Relaxed structures: Fm-3m KI(100) on P-3m1 Tm2O2S(0001)

6 cells of KI(100) on 12 of Tm2O2S(0001), with [01-3] along [11-20]; the film is strained by +1.8% and −5.0% in the plane and +0.5% along its normal. The learned potential PET-MAD placed the film on the substrate, for up to three pairs of terminations. DFT then relaxed up to 6 Å on each side of the interface, with the rest of the substrate held and the rest of the film rigid, and the same atoms of each slab alone.

The interface (36 I, 36 K, 72 O, 36 S and 72 Tm atoms), relaxed in r2SCAN+rVV10:
252
Lattice="-11.1163 0 0 3.7054 -12.836 0 0 0 53.76" pbc="T T F"
O -7.411 -10.696 7.449
O -3.706 -10.696 7.449
O 0 -10.696 7.449
O -5.559 -7.487 7.449
O -1.853 -7.487 7.449
O 1.852 -7.487 7.449
O -7.411 -4.278 7.449
O -3.706 -4.278 7.449
O 0 -4.278 7.449
O -9.264 -1.069 7.449
O -5.559 -1.069 7.449
O -1.853 -1.069 7.449
Tm -5.56 -11.766 8.071
Tm -1.854 -11.766 8.071
Tm 1.851 -11.766 8.071
Tm -7.412 -8.557 8.071
Tm -3.707 -8.557 8.071
Tm -0.002 -8.557 8.071
Tm -9.265 -5.348 8.071
Tm -5.56 -5.348 8.071
Tm -1.854 -5.348 8.071
Tm -7.412 -2.139 8.071
Tm -3.707 -2.139 8.071
Tm -0.002 -2.139 8.071
S -5.559 -9.626 9.97
S -1.854 -9.626 9.97
S 1.852 -9.626 9.97
S -7.412 -6.417 9.97
S -3.707 -6.417 9.97
S -0.001 -6.417 9.97
S -9.265 -3.208 9.97
S -5.559 -3.208 9.97
S -1.854 -3.208 9.97
S -7.412 0.001 9.97
S -3.707 0.001 9.97
S -0.001 0.001 9.97
Tm -7.413 -10.697 11.859
Tm -3.708 -10.697 11.859
Tm -0.002 -10.697 11.859
Tm -5.56 -7.488 11.859
Tm -1.855 -7.488 11.859
Tm 1.85 -7.488 11.859
Tm -7.413 -4.279 11.859
Tm -3.708 -4.279 11.859
Tm -0.002 -4.279 11.859
Tm -9.266 -1.07 11.859
Tm -5.56 -1.07 11.859
Tm -1.855 -1.07 11.859
O -5.558 -11.766 12.479
O -1.853 -11.766 12.479
O 1.853 -11.766 12.479
O -7.411 -8.557 12.479
O -3.705 -8.557 12.479
O 0 -8.557 12.479
O -9.264 -5.348 12.479
O -5.558 -5.348 12.479
O -1.853 -5.348 12.479
O -7.411 -2.139 12.479
O -3.705 -2.139 12.479
O 0 -2.139 12.479
O -7.411 -10.697 14.152
O -3.705 -10.697 14.152
O 0 -10.697 14.152
O -5.558 -7.488 14.152
O -1.853 -7.488 14.152
O 1.853 -7.488 14.152
O -7.411 -4.279 14.152
O -3.705 -4.279 14.152
O 0 -4.279 14.152
O -9.264 -1.07 14.152
O -5.558 -1.07 14.152
O -1.853 -1.07 14.152
Tm -5.558 -11.766 14.717
Tm -1.853 -11.766 14.717
Tm 1.853 -11.766 14.717
Tm -7.411 -8.557 14.717
Tm -3.705 -8.557 14.717
Tm 0 -8.557 14.717
Tm -9.264 -5.348 14.717
Tm -5.558 -5.348 14.717
Tm -1.853 -5.348 14.717
Tm -7.411 -2.139 14.717
Tm -3.705 -2.139 14.717
Tm 0 -2.139 14.717
S -5.558 -9.627 16.553
S -1.853 -9.627 16.553
S 1.853 -9.627 16.553
S -7.411 -6.418 16.553
S -3.705 -6.418 16.553
S 0 -6.418 16.553
S -9.264 -3.209 16.553
S -5.558 -3.209 16.553
S -1.853 -3.209 16.553
S -7.411 0 16.553
S -3.705 0 16.553
S 0 0 16.553
Tm -7.411 -10.697 18.388
Tm -3.705 -10.697 18.388
Tm 0 -10.697 18.388
Tm -5.558 -7.488 18.388
Tm -1.853 -7.488 18.388
Tm 1.853 -7.488 18.388
Tm -7.411 -4.279 18.388
Tm -3.705 -4.279 18.388
Tm 0 -4.279 18.388
Tm -9.264 -1.07 18.388
Tm -5.558 -1.07 18.388
Tm -1.853 -1.07 18.388
O -5.558 -11.766 18.953
O -1.853 -11.766 18.953
O 1.853 -11.766 18.953
O -7.411 -8.557 18.953
O -3.705 -8.557 18.953
O 0 -8.557 18.953
O -9.264 -5.348 18.953
O -5.558 -5.348 18.953
O -1.853 -5.348 18.953
O -7.411 -2.139 18.953
O -3.705 -2.139 18.953
O 0 -2.139 18.953
O -7.416 -10.692 20.621
O -3.705 -10.701 20.623
O 0.003 -10.696 20.63
O -5.563 -7.481 20.627
O -1.85 -7.489 20.618
O 1.853 -7.491 20.629
O -7.409 -4.282 20.625
O -3.713 -4.277 20.629
O 0.005 -4.278 20.623
O -9.26 -1.072 20.628
O -5.554 -1.069 20.625
O -1.86 -1.068 20.623
Tm -5.559 -11.767 21.185
Tm -1.851 -11.765 21.194
Tm 1.851 -11.767 21.188
Tm -7.412 -8.554 21.189
Tm -3.703 -8.56 21.183
Tm -0.003 -8.555 21.195
Tm -9.264 -5.351 21.195
Tm -1.848 -5.35 21.183
Tm -5.564 -5.342 21.198
Tm -7.404 -2.143 21.195
Tm -3.713 -2.138 21.195
Tm 0.001 -2.138 21.185
S 3.683 -12.819 22.997
S -5.576 -9.626 23.001
S -1.85 -9.62 23.024
S -3.69 -6.431 23.003
S -0.002 -6.423 23.035
S -9.231 -3.235 23.039
S -1.848 -3.203 22.993
S -7.373 -0.016 23.031
S 1.861 -9.631 23.06
S -7.431 -6.403 23.064
S -5.59 -3.188 23.073
S -3.718 0 23.073
Tm -3.728 -10.699 24.814
Tm -5.542 -7.482 24.799
Tm -3.695 -4.288 24.771
Tm -0.007 -4.258 24.838
Tm -9.265 -1.065 24.765
Tm -1.847 -1.09 24.842
Tm -7.4 -10.696 24.881
Tm 0.005 -10.683 24.879
Tm -1.884 -7.473 24.929
Tm 1.843 -7.504 24.903
Tm -7.41 -4.296 25.048
Tm -5.541 -1.054 25.039
O -5.575 -11.792 25.343
O 0.021 -2.106 25.35
O -3.742 -8.595 25.411
O -0.043 -8.546 25.437
O -5.502 -5.364 25.431
O -1.842 -5.307 25.421
O 1.878 -11.801 25.535
O -1.863 -11.679 25.492
O -7.359 -8.542 25.506
O -9.337 -5.384 25.522
O -3.674 -2.199 25.467
O -7.443 -2.108 25.562
I -7.258 -4.805 28.441
K 2.258 -12.317 28.49
K -2.032 -10.252 28.496
K -6.41 -8.079 28.492
I -2.868 -7.021 28.473
K 0.493 -5.893 28.481
K -3.842 -3.807 28.538
K -8.247 -1.64 28.505
I -4.899 -0.654 28.454
I 1.381 -9.118 28.575
I -5.424 -11.236 28.68
I -0.543 -2.731 28.655
I 2.255 -12.35 32.042
I -2.024 -10.219 32.04
I -6.346 -8.037 32.035
K -2.935 -7.007 32.025
I 0.451 -5.921 32.037
K -7.295 -4.843 32.047
I -3.908 -3.805 32.048
I -8.222 -1.642 32.048
K -4.834 -0.595 32.043
K -5.447 -11.262 32.111
K 1.372 -9.131 32.075
K -0.506 -2.719 32.105
K 2.282 -12.344 35.571
I -5.437 -11.275 35.571
K -2.041 -10.205 35.571
I 1.356 -9.135 35.571
K -6.364 -8.066 35.571
I -2.967 -6.996 35.571
K 0.43 -5.926 35.571
I -7.29 -4.857 35.571
K -3.893 -3.787 35.571
I -0.497 -2.717 35.571
K -8.216 -1.648 35.571
I -4.82 -0.578 35.571
I 2.282 -12.344 39.096
K -5.437 -11.275 39.096
I -2.041 -10.205 39.096
K 1.356 -9.135 39.096
I -6.364 -8.066 39.096
K -2.967 -6.996 39.096
I 0.43 -5.926 39.096
K -7.29 -4.857 39.096
I -3.893 -3.787 39.096
K -0.497 -2.717 39.096
I -8.216 -1.648 39.096
K -4.82 -0.578 39.096
K 2.291 -12.339 42.618
I -5.434 -11.267 42.59
K -2.032 -10.199 42.618
I 1.359 -9.128 42.59
K -6.355 -8.06 42.618
I -2.964 -6.988 42.59
K 0.439 -5.921 42.618
I -7.287 -4.849 42.59
K -3.884 -3.781 42.618
I -0.493 -2.71 42.59
K -8.207 -1.642 42.618
I -4.816 -0.57 42.59
I 2.281 -12.336 46.138
K -5.436 -11.269 46.073
I -2.042 -10.196 46.138
K 1.357 -9.13 46.073
I -6.365 -8.057 46.138
K -2.966 -6.991 46.073
I 0.428 -5.918 46.138
K -7.289 -4.851 46.073
I -3.895 -3.778 46.138
K -0.496 -2.712 46.073
I -8.218 -1.639 46.138
K -4.819 -0.573 46.073

The strained slab of Fm-3m KI(100) alone (36 I and 36 K atoms), relaxed in r2SCAN+rVV10:
72
Lattice="-11.1163 0 0 3.7054 -12.836 0 0 0 30.72" pbc="T T F"
K 2.276 -12.344 6.623
I -5.446 -11.272 6.556
K -2.047 -10.205 6.623
I 1.348 -9.133 6.556
K -6.37 -8.066 6.623
I -2.975 -6.993 6.556
K 0.423 -5.926 6.623
I -7.298 -4.854 6.556
K -3.9 -3.787 6.623
I -0.505 -2.715 6.556
K -8.223 -1.648 6.623
I -4.828 -0.575 6.556
I 2.276 -12.346 10.103
K -5.443 -11.278 10.076
I -2.047 -10.207 10.103
K 1.351 -9.139 10.076
I -6.37 -8.067 10.103
K -2.972 -7 10.076
I 0.423 -5.928 10.103
K -7.295 -4.86 10.076
I -3.9 -3.789 10.103
K -0.502 -2.721 10.076
I -8.223 -1.649 10.103
K -4.825 -0.582 10.076
K 2.275 -12.351 13.597
I -5.445 -11.281 13.597
K -2.048 -10.211 13.597
I 1.349 -9.142 13.597
K -6.371 -8.072 13.597
I -2.974 -7.002 13.597
K 0.422 -5.933 13.597
I -7.297 -4.863 13.597
K -3.901 -3.793 13.597
I -0.504 -2.724 13.597
K -8.224 -1.654 13.597
I -4.827 -0.584 13.597
I 2.275 -12.351 17.121
K -5.445 -11.281 17.121
I -2.048 -10.211 17.121
K 1.349 -9.142 17.121
I -6.371 -8.072 17.121
K -2.974 -7.002 17.121
I 0.422 -5.933 17.121
K -7.297 -4.863 17.121
I -3.901 -3.793 17.121
K -0.504 -2.724 17.121
I -8.224 -1.654 17.121
K -4.827 -0.584 17.121
K 2.284 -12.345 20.643
I -5.441 -11.273 20.616
K -2.039 -10.206 20.643
I 1.352 -9.134 20.616
K -6.362 -8.066 20.643
I -2.971 -6.995 20.616
K 0.431 -5.927 20.643
I -7.294 -4.855 20.616
K -3.892 -3.788 20.643
I -0.501 -2.716 20.616
K -8.215 -1.648 20.643
I -4.824 -0.577 20.616
K -5.444 -11.275 24.099
K 1.35 -9.136 24.099
K -2.973 -6.997 24.099
K -7.296 -4.857 24.099
K -0.503 -2.718 24.099
K -4.826 -0.579 24.099
I 2.274 -12.342 24.164
I -2.05 -10.203 24.164
I -6.372 -8.063 24.164
I 0.421 -5.924 24.164
I -3.902 -3.785 24.164
I -8.225 -1.645 24.164
